Relaxed structures: F-43m BN(110) on Ia-3 Sc2O3(110)

8 cells of BN(110) on 1 of Sc2O3(110), with [1-1-2] along [1-1-1]; the film is strained by −3.6% and −3.6% in the plane and +0.8% along its normal. The learned potential PET-MAD placed the film on the substrate, for up to three pairs of terminations. DFT then relaxed up to 6 Å on each side of the interface, with the rest of the substrate held and the rest of the film rigid, and the same atoms of each slab alone.

The interface (B88N88O72Sc48), relaxed in r2SCAN+rVV10:
296
Lattice="8.5228 0 0 -2.8409 8.0354 0 0 0 48" pbc="T T F"
O 5.066 3.939 6.921
O 7.678 1.97 7.002
O 2.603 6.439 7.136
O 3.161 1.71 7.154
Sc 1.154 2.233 7.174
Sc 7.046 3.997 7.343
Sc 1.405 8.003 7.357
O 0.702 4.106 7.483
Sc 4.493 5.791 7.509
O -1.932 6.009 7.504
Sc 4.391 2.844 8.514
O 0.416 7.025 8.749
O 5.226 0.878 8.807
O 0.933 1.186 8.829
Sc 1.641 5.304 8.824
Sc 7.297 1.265 8.907
O 6.461 3.25 9.11
O 3.645 4.728 9.053
O 4.749 7.262 9.067
Sc -1.66 7.117 9.157
O 0.826 4.019 10.314
O 3.503 2.229 10.387
Sc 4.036 0.143 10.45
O 6.346 5.679 10.597
Sc 1.421 2.01 10.688
Sc 4.25 6.023 10.672
O 2.167 6.352 10.712
O 7.85 1.783 10.913
Sc -1.213 3.865 10.911
O -0.802 8.019 10.983
Sc 1.623 4.879 12.134
O 4.864 0.724 12.224
O 4.864 7.308 12.219
O 3.78 4.787 12.293
Sc 4.059 2.727 12.383
Sc -1.623 6.744 12.383
O 1.902 2.818 12.541
O 6.095 3.15 12.473
O -0.413 5.013 12.546
Sc 6.9 1.148 12.631
O -0.671 7.935 13.8
O 1.902 5.987 13.874
Sc 4.059 6.17 13.874
O -0.413 2.155 14.049
Sc 4.261 0 14.123
Sc -1.421 4.018 14.123
O 6.095 5.88 14.196
O 6.353 0.101 14.445
Sc 1.623 1.865 14.371
O 3.78 2.048 14.371
Sc -1.218 6.888 15.614
O 6.095 3.023 15.699
O 3.78 5.217 15.704
O -0.413 4.885 15.772
Sc 7.305 1.291 15.862
Sc 1.623 5.309 15.862
O 0.818 0.727 16.026
O 1.902 3.248 15.952
O 0.818 7.311 16.021
Sc 4.059 3.157 16.111
O 3.659 8.032 17.28
Sc 6.9 4.161 17.354
O -2.17 6.255 17.354
O 3.512 1.679 17.528
Sc 1.421 2.009 17.602
Sc 4.261 6.027 17.602
O -0.671 2.338 17.676
O 4.864 4.021 17.924
O 2.17 5.798 17.85
Sc 1.623 7.892 17.85
Sc 7.305 0.861 19.093
O 2.023 3.291 19.178
O -0.818 4.742 19.183
O 0.939 0.77 19.252
Sc 4.059 2.727 19.342
Sc -1.623 6.744 19.342
O 0.413 7.168 19.432
O 5.269 0.995 19.505
O 4.743 6.836 19.5
Sc 1.218 5.165 19.59
O 7.584 1.969 20.833
Sc 1.218 2.152 20.833
O 5.01 3.917 20.759
O 2.428 6.173 21.008
Sc 4.261 0 21.081
Sc -1.421 4.018 21.081
O 3.254 1.862 21.155
Sc 4.464 5.883 21.33
O -1.902 6.066 21.33
O 0.671 4.119 21.404
Sc 4.462 2.877 22.549
O 0.394 7.033 22.628
O 5.275 0.872 22.702
O 0.955 1.227 22.689
Sc 7.309 1.313 22.787
Sc 1.617 5.306 22.826
O 3.632 4.746 22.917
O 4.765 7.282 22.861
O 6.501 3.287 23.022
Sc -1.634 7.182 23.028
O 3.424 2.237 24.214
Sc 4.032 0.152 24.254
O 0.83 4.032 24.39
O 6.42 5.632 24.421
Sc 4.255 5.999 24.512
Sc 1.44 2.01 24.618
O 2.169 6.39 24.594
O 7.875 1.808 24.758
O 2.013 0.004 24.91
Sc -1.186 3.835 24.961
O 4.888 0.827 25.916
O 3.754 4.673 25.861
O 4.947 7.247 25.984
Sc 1.761 4.901 26.069
Sc -1.671 6.703 26.127
Sc 6.807 0.884 26.192
Sc 4.192 2.749 26.161
O -0.528 5.093 26.614
O 2.049 2.901 26.664
O 6.258 2.98 26.66
B -0.213 4.628 28.028
B 2.497 2.632 28.115
B 6.826 2.706 28.082
N 2.514 1.146 28.206
N 6.756 1.184 28.241
N -0.316 3.173 28.172
N 3.908 3.195 28.22
N 1.165 5.223 28.186
N 5.322 5.252 28.171
N 2.508 7.224 28.2
N -1.801 7.251 28.213
B 4.075 4.61 28.409
B 1.238 0.615 28.465
B 5.471 0.582 28.459
B 1.252 6.618 28.454
B 5.441 6.628 28.452
B 0.356 2.725 29.426
N 1.786 3.194 29.448
N 6.062 3.204 29.438
B 6.096 4.694 29.441
N -1.022 5.201 29.422
B 3.219 0.684 29.471
B 7.488 0.703 29.496
N 0.376 1.2 29.507
N 4.636 1.189 29.501
B 4.65 2.702 29.469
B 1.817 4.681 29.476
N 3.239 5.201 29.505
B -1.023 6.675 29.487
B 3.238 6.699 29.498
N 0.384 7.204 29.496
N 4.637 7.227 29.519
B -0.335 4.698 30.749
B 1.098 0.692 30.808
B 5.359 0.687 30.814
N 2.52 1.181 30.786
N 6.779 1.19 30.787
B 2.501 2.696 30.755
B 6.773 2.71 30.756
N -0.328 3.198 30.779
N 3.936 3.186 30.783
B 3.951 4.69 30.809
N 1.097 5.198 30.782
N 5.371 5.2 30.784
B 1.094 6.701 30.812
B 5.364 6.702 30.817
N -1.738 7.211 30.785
N 2.518 7.207 30.791
B 3.222 0.687 32.07
B 7.483 0.687 32.07
N 0.388 1.184 32.071
N 4.649 1.184 32.071
B 0.381 2.696 32.07
B 4.642 2.696 32.07
N 1.808 3.193 32.071
N 6.07 3.193 32.071
B 1.801 4.705 32.07
B 6.063 4.705 32.07
N -1.032 5.202 32.071
N 3.229 5.202 32.071
B -1.04 6.714 32.07
B 3.222 6.714 32.07
N 0.388 7.211 32.071
N 4.649 7.211 32.071
B 1.091 0.687 33.357
B 5.353 0.687 33.357
N 2.519 1.184 33.358
N 6.78 1.184 33.358
B 2.511 2.696 33.357
B 6.773 2.696 33.357
N -0.322 3.193 33.358
N 3.939 3.193 33.358
B -0.329 4.705 33.357
B 3.932 4.705 33.357
N 1.098 5.202 33.358
N 5.36 5.202 33.358
B 1.091 6.714 33.357
B 5.353 6.714 33.357
N -1.743 7.211 33.358
N 2.519 7.211 33.358
B 3.222 0.687 34.644
B 7.483 0.687 34.644
N 0.388 1.184 34.645
N 4.649 1.184 34.645
B 0.381 2.696 34.644
B 4.642 2.696 34.644
N 1.808 3.193 34.645
N 6.07 3.193 34.645
B 1.801 4.705 34.644
B 6.063 4.705 34.644
N -1.032 5.202 34.645
N 3.229 5.202 34.645
B -1.04 6.714 34.644
B 3.222 6.714 34.644
N 0.388 7.211 34.645
N 4.649 7.211 34.645
B 1.091 0.687 35.931
B 5.353 0.687 35.931
N 2.519 1.184 35.931
N 6.78 1.184 35.931
B 2.511 2.696 35.931
B 6.773 2.696 35.931
N -0.322 3.193 35.931
N 3.939 3.193 35.931
B -0.329 4.705 35.931
B 3.932 4.705 35.931
N 1.098 5.202 35.931
N 5.36 5.202 35.931
B 1.091 6.714 35.931
B 5.353 6.714 35.931
N -1.743 7.211 35.931
N 2.519 7.211 35.931
B 3.222 0.687 37.218
B 7.483 0.687 37.218
N 0.388 1.184 37.218
N 4.649 1.184 37.218
B 0.381 2.696 37.218
B 4.642 2.696 37.218
N 1.808 3.193 37.218
N 6.07 3.193 37.218
B 1.801 4.705 37.218
B 6.063 4.705 37.218
N -1.032 5.202 37.218
N 3.229 5.202 37.218
B -1.04 6.714 37.218
B 3.222 6.714 37.218
N 0.388 7.211 37.218
N 4.649 7.211 37.218
B 1.093 0.687 38.483
B 5.354 0.687 38.483
N 2.52 1.184 38.504
N 6.782 1.184 38.504
B 2.513 2.696 38.483
B 6.775 2.696 38.483
N -0.321 3.192 38.504
N 3.941 3.192 38.504
B -0.328 4.704 38.483
B 3.934 4.704 38.483
N 1.1 5.201 38.504
N 5.361 5.201 38.504
B 1.093 6.713 38.483
B 5.354 6.713 38.483
N -1.741 7.21 38.504
N 2.52 7.21 38.504
B 3.225 0.686 39.827
B 7.487 0.686 39.827
N 0.379 1.191 39.804
N 4.64 1.191 39.804
B 0.384 2.695 39.827
B 4.646 2.695 39.827
N 1.8 3.2 39.804
N 6.061 3.2 39.804
B 1.805 4.703 39.827
B 6.066 4.703 39.827
N -1.041 5.209 39.804
N 3.22 5.209 39.804
B -1.036 6.712 39.827
B 3.225 6.712 39.827
N 0.379 7.218 39.804
N 4.641 7.218 39.804
B 1.245 0.58 40.872
B 5.506 0.58 40.872
B 2.665 2.588 40.872
B 6.927 2.588 40.872
B -0.176 4.597 40.872
B 4.086 4.597 40.872
B 1.245 6.606 40.872
B 5.506 6.606 40.872
N 2.499 1.2 41.114
N 6.761 1.2 41.114
N -0.342 3.208 41.114
N 3.92 3.208 41.114
N 1.079 5.217 41.114
N 5.34 5.217 41.114
N -1.762 7.226 41.114
N 2.499 7.226 41.114
